Relaxed surfaces of Pd2Se (Pnma)

Miller indices refer to the conventional cell with roughly a = 11.4 Å, b = 3.8 Å, c = 9.3 Å. A slab's termination, or an adsorbate's site, needn't be the most stable one. Unless it was free, the lattice is the bulk crystal's, which may come from another functional.

A (111) slab with S added as an adsorbate (48 Pd, 1 S and 24 Se atoms), relaxed in RPBE with the first 36 atoms held:
73
Lattice="10.023 0 0 1.5072 12.2237 0 0 0 24.0193" pbc="T T F"
Se 7.317 6.776 5.271
Se 5.128 3.437 5.891
Pd 5.134 5.986 6.11
Se 2.852 6.854 6.358
Pd 8.997 1.905 6.532
Se 1.45 2.419 6.514
Pd 7.471 4.634 6.611
Pd 2.939 4.466 6.696
Pd 6.345 8.569 6.732
Se 4.952 10.587 7.043
Pd 8.848 7.125 7.118
Se 10.582 8.887 7.069
Se 9.059 12.146 7.152
Pd 10.259 4.527 7.257
Pd 6.434 2.176 7.611
Pd 2.551 10.314 7.627
Pd 3.635 2.011 7.656
Pd 6.737 11.863 8.116
Pd 3.95 8.046 8.26
Pd 1.288 6.952 8.466
Se 8.572 3.367 8.615
Pd 6.349 6.364 8.597
Pd 9.173 9.962 8.749
Pd 0.563 1.626 8.799
Pd 3.715 5.493 9.315
Se 5.308 3.536 9.416
Pd 6.261 9.318 9.403
Pd 4.299 12.222 9.43
Pd 7.803 0.575 9.607
Pd 8.726 7.262 9.858
Pd 1.589 10.946 10.052
Pd 2.744 2.929 10.307
Se 1.337 5.096 10.353
Se 3.697 9.321 10.481
Se 7.669 11.138 10.58
Pd 7.416 4.64 10.683
Pd 5.101 1.267 10.556
Se 10.388 8.784 10.83
Se 6.352 7.062 10.896
Se 1.247 0.843 11.134
Pd 2.46 7.236 11.182
Pd 9.903 3.082 11.338
Pd 5.346 10.772 11.687
Se 7.49 2.407 11.893
Pd 4.634 5.401 12.032
Pd 7.637 8.839 11.965
Pd 8.967 0.459 12.217
Pd 9.867 6.011 12.219
Se 4.017 2.948 12.557
Pd 4.738 8.159 12.808
Pd 2.022 4.494 12.866
Pd 2.906 11.147 12.932
Pd 10.312 9.949 13.005
Pd 7.958 11.486 13.002
Pd 7.445 6.309 13.566
Pd 1.875 7.796 13.775
Pd 8.612 3.686 13.895
Pd 5.745 3.803 14.142
Se 5.133 6.239 14.368
Pd 5.824 10.403 14.412
Pd 0.428 1.661 14.516
Se 9.657 7.042 14.529
Pd 8.225 8.976 14.611
Se 3.596 9.426 14.665
Pd 2.992 2.763 14.839
Se 11.193 11.512 14.792
Pd 7.812 0.912 14.9
Se 0.848 4.028 14.966
Pd 3.82 12.038 15.399
Se 7.767 11.266 15.619
Pd 5.266 1.375 15.76
Se 7.205 3.055 15.923
S 3.192 1.435 16.708

A (111) slab with S added as an adsorbate (48 Pd, 1 S and 24 Se atoms), relaxed in RPBE with the first 36 atoms held:
73
Lattice="10.023 0 0 1.5072 12.2237 0 0 0 24.0193" pbc="T T F"
Se 7.317 6.776 5.271
Se 5.128 3.437 5.891
Pd 5.134 5.986 6.11
Se 2.852 6.854 6.358
Pd 8.997 1.905 6.532
Se 1.45 2.419 6.514
Pd 7.471 4.634 6.611
Pd 2.939 4.466 6.696
Pd 6.345 8.569 6.732
Se 4.952 10.587 7.043
Pd 8.848 7.125 7.118
Se 10.582 8.887 7.069
Se 9.059 12.146 7.152
Pd 10.259 4.527 7.257
Pd 6.434 2.176 7.611
Pd 2.551 10.314 7.627
Pd 3.635 2.011 7.656
Pd 6.737 11.863 8.116
Pd 3.95 8.046 8.26
Pd 1.288 6.952 8.466
Se 8.572 3.367 8.615
Pd 6.349 6.364 8.597
Pd 9.173 9.962 8.749
Pd 0.563 1.626 8.799
Pd 3.715 5.493 9.315
Se 5.308 3.536 9.416
Pd 6.261 9.318 9.403
Pd 4.299 12.222 9.43
Pd 7.803 0.575 9.607
Pd 8.726 7.262 9.858
Pd 1.589 10.946 10.052
Pd 2.744 2.929 10.307
Se 1.337 5.096 10.353
Se 3.697 9.321 10.481
Se 7.669 11.138 10.58
Pd 7.416 4.64 10.683
Pd 5.097 1.276 10.572
Se 6.418 7.093 10.918
Se 10.37 8.838 10.899
Se 1.263 0.862 11.158
Pd 2.524 7.255 11.185
Pd 9.892 3.104 11.306
Se 7.46 2.27 11.733
Pd 5.318 10.771 11.678
Pd 4.65 5.434 12.03
Pd 7.741 8.977 11.987
Pd 9.016 0.435 12.224
Pd 10.051 6.265 12.24
Se 4.102 2.746 12.583
Pd 2.099 4.394 12.794
Pd 4.904 8.172 12.871
Pd 7.732 11.907 12.89
Pd 10.277 10.042 13.143
Pd 2.93 11.299 13.097
Pd 7.563 6.456 13.43
Pd 6.412 3.772 13.552
Pd 1.977 7.87 13.77
Pd 9.208 4.152 13.913
Pd 2.608 1.517 14.184
Se 9.514 7.749 14.35
Se 5.302 6.087 14.368
Pd 5.445 11.135 14.402
Se 3.706 9.43 14.599
Pd 9.882 1.56 14.669
Pd 7.915 9.669 14.685
Se 1.33 3.575 15.034
Pd 3.867 4.085 14.995
Se 11.343 11.361 15.043
Pd 5.244 1.469 15.096
Pd 7.624 0.099 15.215
Se 7.73 2.675 15.425
Se 7.027 11.447 16.204
S 4.885 3.058 16.736

A (111) slab with S added as an adsorbate (48 Pd, 1 S and 24 Se atoms), relaxed in RPBE with the first 36 atoms held:
73
Lattice="10.023 0 0 1.5072 12.2237 0 0 0 24.0193" pbc="T T F"
Se 7.317 6.776 5.271
Se 5.128 3.437 5.891
Pd 5.134 5.986 6.11
Se 2.852 6.854 6.358
Pd 8.997 1.905 6.532
Se 1.45 2.419 6.514
Pd 7.471 4.634 6.611
Pd 2.939 4.466 6.696
Pd 6.345 8.569 6.732
Se 4.952 10.587 7.043
Pd 8.848 7.125 7.118
Se 10.582 8.887 7.069
Se 9.059 12.146 7.152
Pd 10.259 4.527 7.257
Pd 6.434 2.176 7.611
Pd 2.551 10.314 7.627
Pd 3.635 2.011 7.656
Pd 6.737 11.863 8.116
Pd 3.95 8.046 8.26
Pd 1.288 6.952 8.466
Se 8.572 3.367 8.615
Pd 6.349 6.364 8.597
Pd 9.173 9.962 8.749
Pd 0.563 1.626 8.799
Pd 3.715 5.493 9.315
Se 5.308 3.536 9.416
Pd 6.261 9.318 9.403
Pd 4.299 12.222 9.43
Pd 7.803 0.575 9.607
Pd 8.726 7.262 9.858
Pd 1.589 10.946 10.052
Pd 2.744 2.929 10.307
Se 1.337 5.096 10.353
Se 3.697 9.321 10.481
Se 7.669 11.138 10.58
Pd 7.416 4.64 10.683
Pd 5.083 1.234 10.596
Se 6.436 7.126 10.894
Se 10.402 8.843 10.91
Se 1.313 0.914 11.165
Pd 2.534 7.261 11.226
Pd 9.949 3.129 11.391
Se 7.557 2.325 11.766
Pd 5.423 10.619 11.769
Pd 4.696 5.483 11.918
Pd 9.577 5.943 12.166
Pd 7.951 8.745 12.187
Pd 9.121 0.486 12.316
Pd 2.121 4.714 12.664
Pd 2.956 11.054 12.932
Pd 7.958 11.752 12.857
Se 4.229 1.885 13.022
Pd 5.088 8.066 13.042
Pd 10.307 10.009 13.158
Pd 1.716 1.835 13.537
Pd 6.584 3.964 13.497
Pd 2.274 8.098 13.842
S 0.957 6.228 13.998
Pd 7.548 6.586 14.013
Pd 5.321 12.042 14.279
Se 5.122 5.812 14.357
Pd 3.678 3.683 14.62
Pd 9.612 4.405 14.599
Se 8.875 8.583 14.67
Se 4.161 9.684 14.681
Pd 6.745 9.745 14.744
Pd 6.014 1.565 14.895
Se 1.426 11.555 14.884
Pd 9.155 1.617 15.006
Pd 9.034 11.273 15.338
Se 1.362 3.022 15.666
Se 7.575 3.391 15.691
Se 6.846 11.821 16.268

A (111) slab with S added as an adsorbate (48 Pd, 1 S and 24 Se atoms), relaxed in RPBE with the first 36 atoms held:
73
Lattice="10.023 0 0 1.5072 12.2237 0 0 0 24.0193" pbc="T T F"
Se 7.317 6.776 5.271
Se 5.128 3.437 5.891
Pd 5.134 5.986 6.11
Se 2.852 6.854 6.358
Pd 8.997 1.905 6.532
Se 1.45 2.419 6.514
Pd 7.471 4.634 6.611
Pd 2.939 4.466 6.696
Pd 6.345 8.569 6.732
Se 4.952 10.587 7.043
Pd 8.848 7.125 7.118
Se 10.582 8.887 7.069
Se 9.059 12.146 7.152
Pd 10.259 4.527 7.257
Pd 6.434 2.176 7.611
Pd 2.551 10.314 7.627
Pd 3.635 2.011 7.656
Pd 6.737 11.863 8.116
Pd 3.95 8.046 8.26
Pd 1.288 6.952 8.466
Se 8.572 3.367 8.615
Pd 6.349 6.364 8.597
Pd 9.173 9.962 8.749
Pd 0.563 1.626 8.799
Pd 3.715 5.493 9.315
Se 5.308 3.536 9.416
Pd 6.261 9.318 9.403
Pd 4.299 12.222 9.43
Pd 7.803 0.575 9.607
Pd 8.726 7.262 9.858
Pd 1.589 10.946 10.052
Pd 2.744 2.929 10.307
Se 1.337 5.096 10.353
Se 3.697 9.321 10.481
Se 7.669 11.138 10.58
Pd 7.416 4.64 10.683
Pd 5.086 1.229 10.546
Se 10.41 8.793 10.868
Se 6.389 7.028 10.998
Se 1.321 0.862 11.177
Pd 2.443 7.264 11.219
Pd 9.956 3.088 11.462
Pd 5.342 10.818 11.613
Se 7.583 2.294 11.702
Pd 4.508 5.475 12.088
Pd 7.637 8.989 12.072
Pd 9.053 0.385 12.261
Pd 9.725 7.116 12.648
Se 4.238 2.325 12.734
Pd 1.667 4.921 12.8
Pd 4.767 8.309 12.838
Pd 7.85 11.737 12.897
Pd 2.988 11.263 13.009
Pd 10.344 9.938 13.151
Pd 1.9 1.912 13.539
Pd 7.031 6.507 13.451
Pd 6.306 3.637 13.581
Pd 9.036 4.577 13.769
Pd 2.299 7.347 14.071
Pd 5.574 10.741 14.331
Pd 3.642 4.001 14.527
Se 4.642 6.262 14.46
Se 3.514 9.49 14.643
Pd 9.367 1.937 14.705
Pd 5.02 1.211 14.801
Pd 8.086 9.578 14.842
Se 11.276 11.71 14.817
Se 1.123 3.753 15.014
Se 9.921 7.927 14.998
S 8.381 6.171 15.321
Pd 7.446 0.035 15.364
Se 7.1 2.492 15.636
Se 6.871 11.326 16.298

A (211) slab (64 Pd and 32 Se atoms), relaxed in r2SCAN with the first 35 atoms held:
96
Lattice="9.9947 0 0 2.8888 13.3699 0 0 0 26.1274" pbc="T T F"
Pd 2.711 6.402 10.849
Pd 5.242 4.849 11.112
Pd 4.32 2.137 11.405
Pd 6.661 0.478 11.511
Pd 10.761 9.117 11.588
Pd 8.306 11.184 11.679
Se 5.647 13.323 11.716
Se 2.903 4.18 11.983
Pd 10.239 6.319 12.021
Pd 7.784 8.386 12.111
Pd 8.996 3.655 12.188
Pd 1.342 1.996 12.294
Pd 3.309 12.654 12.587
Pd 5.839 11.101 12.85
Se 8.799 1.142 12.955
Se 7.9 5.839 13.008
Pd 3.108 9.765 13.119
Se 5.246 8.176 13.17
Pd 10.836 11.643 13.185
Pd 6.264 4.012 13.504
Se 1.86 7.479 13.518
Pd 3.998 5.891 13.57
Se 5.413 1.143 13.734
Se 9.2 9.816 13.68
Pd 1.267 4.554 13.839
Pd 3.797 3.001 14.101
Pd 2.875 0.29 14.395
Pd 8.105 12 14.501
Pd 9.317 7.27 14.577
Pd 6.862 9.336 14.668
Se 4.203 11.475 14.705
Se 1.459 2.333 14.973
Pd 8.794 4.472 15.01
Pd 6.339 6.538 15.101
Pd 7.551 1.808 15.178
Se 4.276 10.336 7.029
Se 3.186 1.613 7.408
Se 11.884 13.004 7.508
Pd 0.577 1.433 7.616
Se 2.336 6.217 7.784
Se 7.886 11.819 7.785
Pd 5.398 12.521 7.769
Se 6.611 4.525 7.947
Pd 4.05 8.15 8.196
Pd 6.36 9.822 8.191
Pd 2.252 3.719 8.258
Pd 6.716 7.082 8.441
Pd 4.492 5.391 8.582
Pd 2.466 10.804 8.637
Pd 9.767 13.139 8.731
Pd 5.197 2.312 8.762
Pd 8.118 2.316 8.814
Pd 11.231 8.145 8.993
Pd 9.107 10.123 9.187
Pd 10.444 5.524 9.304
Se 8.887 7.505 9.61
Pd 2.184 1.313 9.745
Se 10.271 3.127 9.666
Pd 7.337 13.047 9.88
Pd 9.533 0.011 9.959
Pd 7.832 5.055 10.012
Pd 4.598 11.562 10.292
Se 3.063 9.021 10.458
Se 6.45 9.88 10.621
Se 10.743 11.549 10.607
Se 6.659 2.848 10.77
Pd 5.451 7.545 10.784
Pd 10.012 0.264 15.247
Pd 11.938 11.022 15.621
Pd 11.405 8.455 15.739
Se 10.316 12.783 15.741
Se 6.495 4.042 16.02
Pd 4.234 9.531 16.101
Se 3.834 6.147 16.396
Pd 4.79 2.22 16.482
Pd 2.561 4.046 16.514
Se 8.06 8.057 16.763
Se 6.843 12.544 16.853
Pd 2.404 1.094 17.007
Se 10.213 5.032 16.975
Pd 9.975 2.574 17.079
Pd 9.62 9.86 17.345
Pd 6.746 10.162 17.329
Pd 7.777 5.61 17.439
Pd 5.68 7.562 17.584
Pd 8.811 0.033 17.794
Pd 6.03 0.14 17.787
Pd 2.91 7.815 17.824
Pd 7.447 2.682 17.866
Pd 4.513 11.987 17.866
Pd 5.036 4.72 17.979
Pd 12.172 10.422 18.217
Se 4.506 9.587 18.656
Se 0.803 0.863 18.83
Se 5.236 2.394 18.897
Se 10.224 11.652 18.887

A (211) slab (64 Pd and 32 Se atoms), relaxed in r2SCAN with the first 34 atoms held:
96
Lattice="9.9947 0 0 2.8888 13.3699 0 0 0 25.9191" pbc="T T F"
Pd 4.32 11.812 11.021
Pd 6.661 10.153 11.126
Pd 7.873 5.422 11.203
Pd 5.417 7.489 11.294
Se 2.759 9.628 11.331
Se 10.009 0.485 11.599
Pd 7.35 2.624 11.636
Pd 4.895 4.691 11.727
Pd 8.996 13.33 11.803
Pd 11.337 11.671 11.909
Pd 10.415 8.959 12.202
Pd 2.95 7.406 12.465
Se 5.012 2.144 12.624
Se 8.799 10.817 12.57
Pd 10.214 6.07 12.734
Se 2.358 4.481 12.786
Pd 7.948 7.948 12.8
Pd 3.375 0.317 13.119
Se 8.966 3.785 13.133
Pd 1.109 2.196 13.185
Se 6.312 6.121 13.295
Se 5.413 10.818 13.349
Pd 8.373 0.859 13.454
Pd 3.797 12.676 13.717
Pd 2.875 9.965 14.01
Pd 5.216 8.305 14.116
Pd 6.428 3.575 14.192
Pd 3.973 5.641 14.283
Se 11.309 7.78 14.321
Pd 5.906 0.777 14.625
Se 11.453 12.008 14.588
Pd 3.45 2.843 14.716
Pd 7.551 11.483 14.793
Pd 9.892 9.823 14.899
Se 9.548 2.63 7.311
Se 11.368 7.59 7.254
Se 4.094 2.044 7.536
Se 8.853 10.646 7.474
Se 4.072 11.574 7.612
Pd 6.42 10.729 7.861
Pd 2.708 0.054 8.031
Pd 3.718 7.21 8.029
Pd 1.801 2.732 8.144
Pd 9.963 0.48 8.431
Pd 4.19 4.346 8.43
Pd 9.012 8.268 8.444
Pd 1.477 5.484 8.513
Pd 8.283 12.808 8.615
Pd 7.648 1.958 8.848
Pd 8.904 4.522 8.774
Pd 6.375 6.331 8.85
Se 6.662 8.67 9.13
Pd 12.2 11.266 9.12
Pd 4.371 9.547 9.392
Se 6.477 4.011 9.492
Pd 11.537 8.628 9.458
Se 10.533 12.998 9.555
Pd 4.9 1.882 9.89
Pd 9.486 10.565 9.915
Se 3.536 6.159 10.147
Se 9.735 6.515 10.058
Pd 9.937 2.669 10.452
Pd 2.479 3.815 10.519
Pd 2.229 1.136 10.623
Se 6.715 12.706 10.599
Pd 9.094 7.129 15.296
Se 7.497 8.929 15.32
Pd 8.844 4.451 15.4
Pd 1.386 5.596 15.467
Se 7.788 2.107 15.772
Se 1.589 1.751 15.862
Pd 6.423 6.383 16.029
Pd 4.726 11.07 16.004
Se 4.846 4.255 16.427
Se 3.679 8.637 16.364
Pd 9.841 12.089 16.527
Pd 12.67 13.007 16.461
Pd 12.006 10.369 16.799
Se 7.55 12.966 16.789
Pd 4.948 1.934 17.069
Pd 2.42 3.744 17.145
Pd 3.675 6.308 17.071
Pd 5.929 8.827 17.304
Pd 9.846 2.782 17.406
Pd 7.133 3.919 17.489
Pd 11.355 7.785 17.488
Pd 5.199 13.367 17.475
Pd 9.522 5.533 17.775
Pd 7.605 1.056 17.891
Pd 8.615 8.211 17.888
Pd 7.792 10.907 18.058
Se 10.14 10.061 18.307
Se 7.229 6.221 18.383
Se 5.359 10.989 18.445
Se 1.775 5.635 18.608
Se 9.95 0.676 18.665

A (100) slab (32 Pd and 16 Se atoms), relaxed in r2SCAN with the first 22 atoms held:
48
Lattice="7.599 0 0 0 9.2444 0 0 0 25.3145" pbc="T T F"
Se 2.85 3.182 10.754
Se 6.649 3.182 10.754
Pd 2.85 8.025 10.785
Pd 6.649 8.025 10.785
Pd 0.95 1.219 11.132
Pd 4.749 1.219 11.132
Se 0.95 6.063 11.163
Se 4.749 6.063 11.163
Pd 0.95 3.75 12.488
Pd 4.749 3.75 12.488
Se 2.85 0.312 12.827
Se 6.649 0.312 12.827
Pd 0.95 7.809 12.938
Pd 4.749 7.809 12.938
Pd 2.85 5.923 13.483
Pd 6.649 5.923 13.483
Pd 0.95 1.3 14.12
Pd 4.749 1.3 14.12
Pd 2.85 3.187 14.666
Pd 6.649 3.187 14.666
Se 0.95 4.935 14.777
Se 4.749 4.935 14.777
Se 2.85 4.373 7.135
Se 6.649 4.385 7.141
Pd 0.954 5.914 7.528
Pd 4.745 5.914 7.528
Pd 2.85 7.771 7.948
Pd 6.649 7.771 7.974
Pd 0.952 3.326 8.601
Pd 4.747 3.326 8.601
Se 0.957 9.003 8.898
Se 4.742 9.003 8.898
Pd 2.85 1.401 9.002
Pd 6.649 1.385 9.034
Pd 2.85 5.467 9.519
Pd 6.649 5.454 9.515
Pd 6.649 8.283 15.051
Pd 2.85 8.962 15.942
Pd 2.85 6.219 16.215
Pd 6.649 5.874 16.443
Se 2.85 1.999 16.821
Pd 0.781 3.543 16.781
Pd 4.919 3.543 16.781
Pd 0.447 0.859 16.869
Pd 5.252 0.859 16.869
Se 0.839 7.693 16.852
Se 4.86 7.693 16.852
Se 6.649 2.495 18.179

A (111) slab (64 Pd and 32 Se atoms), relaxed in r2SCAN with the first 36 atoms held:
96
Lattice="9.9947 0 0 1.4444 11.904 0 0 0 27.1782" pbc="T T F"
Pd 1.663 10.61 11.206
Pd 2.875 2.796 11.463
Se 1.459 4.919 11.509
Se 3.802 9.085 11.655
Se 7.756 10.801 11.736
Pd 7.551 4.462 11.839
Pd 5.216 1.217 11.982
Se 6.456 6.782 12.085
Se 10.41 8.498 12.166
Se 1.314 0.76 12.312
Pd 9.892 2.883 12.358
Pd 2.554 6.973 12.615
Pd 5.417 10.584 12.813
Pd 4.82 5.139 13.023
Se 7.355 2.223 13.212
Pd 9.817 5.747 13.211
Pd 7.873 8.561 13.244
Pd 8.97 0.332 13.323
Pd 2.353 4.31 13.855
Pd 4.895 7.985 13.934
Se 3.968 2.419 13.966
Pd 2.95 10.799 13.967
Pd 7.948 11.407 14.155
Pd 7.35 5.961 14.365
Pd 10.214 9.572 14.563
Pd 1.431 1.759 14.82
Se 10.009 3.882 14.867
Se 2.358 8.048 15.012
Se 6.312 9.763 15.093
Pd 6.107 3.425 15.197
Pd 3.772 0.179 15.339
Se 5.012 5.745 15.442
Se 8.966 7.461 15.524
Pd 8.448 1.845 15.716
Se 11.309 11.627 15.669
Pd 1.109 5.936 15.972
Se 7.806 8.246 6.102
Se 7.426 4.285 6.889
Pd 6.547 6.555 7.249
Se 1.227 0.994 7.577
Pd 7.532 10.135 7.559
Pd 9.589 2.811 7.725
Pd 5.088 4.394 8.009
Se 3.256 5.957 7.975
Pd 8.868 7.722 8.183
Pd 6.914 2.339 8.326
Se 9.063 11.853 8.29
Se 11.056 8.776 8.456
Se 5.203 10.46 8.545
Pd 3.154 2.047 8.669
Pd 2.717 10.604 8.689
Pd 1.656 4.257 8.756
Pd 8.809 5.191 8.786
Pd 5.31 0.306 9.219
Pd 6.282 8.497 9.349
Pd 3.661 7.896 9.513
Pd 1.135 6.772 9.843
Pd 6.346 5.928 9.868
Pd 9.318 9.818 9.944
Pd 0.593 1.455 9.965
Se 4.971 2.868 9.998
Se 8.7 3.099 10.11
Pd 3.742 5.245 10.466
Pd 4.406 11.884 10.595
Pd 7.966 0.601 10.715
Pd 8.685 7.154 10.963
Pd 4.083 9.391 16.215
Pd 3.357 4.041 16.463
Pd 8.361 4.662 16.583
Pd 9.025 11.301 16.712
Se 2.623 1.542 17.068
Se 6.352 1.774 17.181
Pd 0.735 3.186 17.213
Pd 3.449 6.728 17.234
Pd 1.638 9.774 17.335
Pd 6.422 10.617 17.31
Pd 9.107 8.65 17.665
Pd 6.486 8.049 17.829
Pd 6.013 4.336 17.959
Pd 9.668 0.384 18.423
Pd 3.958 11.355 18.392
Pd 8.169 2.595 18.51
Pd 10.05 5.942 18.49
Se 7.564 6.086 18.633
Se 1.712 7.77 18.722
Pd 4.409 2.303 18.852
Se 3.705 4.693 18.888
Pd 3.9 8.824 18.995
Pd 6.235 0.248 19.169
Se 9.511 10.589 19.203
Pd 1.734 1.831 19.453
Se 10.096 3.648 19.601
Pd 5.236 6.41 19.619
Pd 6.221 9.991 19.93
Se 3.897 0.357 20.289
Se 4.962 8.3 21.076

A (301) slab (64 Pd and 32 Se atoms), relaxed in r2SCAN with the first 38 atoms held:
96
Lattice="3.7995 0 0 0 29.9746 0 0 0 28.4881" pbc="T T F"
Pd 2.85 21.628 11.812
Se 2.85 28.681 11.754
Pd 2.85 18.648 11.868
Pd 0.95 23.58 12.023
Se 0.95 13.538 12.133
Se 2.85 9.674 12.346
Se 0.95 4.657 12.397
Se 0.95 20.223 12.634
Se 2.85 25.239 12.584
Se 2.85 16.359 12.847
Pd 2.85 6.316 12.957
Pd 0.95 11.249 13.112
Se 0.95 1.216 13.226
Pd 0.95 8.269 13.168
Pd 2.85 3.175 13.621
Pd 0.95 28.549 13.574
Pd 0.95 18.031 13.942
Pd 0.95 15.175 14.236
Pd 0.95 25.663 14.155
Pd 2.85 12.787 14.333
Pd 2.85 23.275 14.252
Pd 2.85 20.419 14.546
Pd 0.95 5.3 14.867
Pd 2.85 9.901 14.914
Pd 2.85 0.206 15.32
Se 2.85 7.259 15.262
Pd 2.85 27.201 15.376
Pd 0.95 2.159 15.531
Se 0.95 22.091 15.641
Se 0.95 13.21 15.905
Se 2.85 18.227 15.854
Se 2.85 3.818 16.091
Se 0.95 28.776 16.142
Se 2.85 24.912 16.355
Pd 2.85 14.869 16.465
Pd 0.95 19.802 16.62
Se 0.95 9.769 16.734
Pd 0.95 16.822 16.676
Se 0.95 4.9 7.409
Se 0.95 11.712 7.583
Se 2.85 19.515 7.604
Pd 2.85 3.433 8.146
Pd 2.85 10.066 8.068
Pd 0.95 8.034 8.165
Pd 0.95 18.006 8.163
Pd 0.95 14.806 8.493
Pd 2.85 5.984 8.68
Pd 2.85 12.908 8.669
Se 2.85 0.993 8.839
Se 2.85 16.424 8.791
Se 0.95 26.282 8.769
Pd 2.85 21.361 9.156
Pd 2.85 27.688 9.475
Se 0.95 22.962 9.613
Se 2.85 8.18 9.693
Pd 0.95 2.439 9.754
Pd 0.95 10.87 9.917
Pd 0.95 29.585 9.913
Pd 2.85 24.755 9.956
Pd 0.95 19.756 10.197
Pd 2.85 14.825 10.713
Pd 2.85 4.102 10.846
Pd 0.95 6.628 10.793
Pd 0.95 16.929 10.809
Pd 2.85 12.127 11.297
Pd 0.95 26.669 11.339
Pd 2.85 1.3 11.475
Pd 0.95 7.175 17.013
Pd 2.85 11.781 17.149
Pd 0.95 26.323 17.191
Pd 0.95 4.373 17.642
Pd 2.85 1.847 17.695
Pd 2.85 21.521 17.679
Pd 0.95 23.625 17.775
Pd 2.85 18.694 18.291
Pd 0.95 13.695 18.532
Pd 2.85 8.865 18.575
Pd 2.85 27.58 18.571
Pd 2.85 6.037 18.734
Se 0.95 0.295 18.796
Se 2.85 15.488 18.875
Pd 0.95 10.762 19.013
Pd 0.95 17.089 19.332
Se 0.95 7.482 19.649
Se 2.85 12.168 19.719
Se 0.95 22.026 19.697
Pd 0.95 2.491 19.808
Pd 0.95 25.542 19.819
Pd 2.85 23.644 19.995
Pd 2.85 0.441 20.323
Pd 0.95 5.042 20.342
Pd 2.85 20.444 20.325
Pd 0.95 28.384 20.421
Se 0.95 18.935 20.884
Se 2.85 26.737 20.905
Se 2.85 3.575 21.08
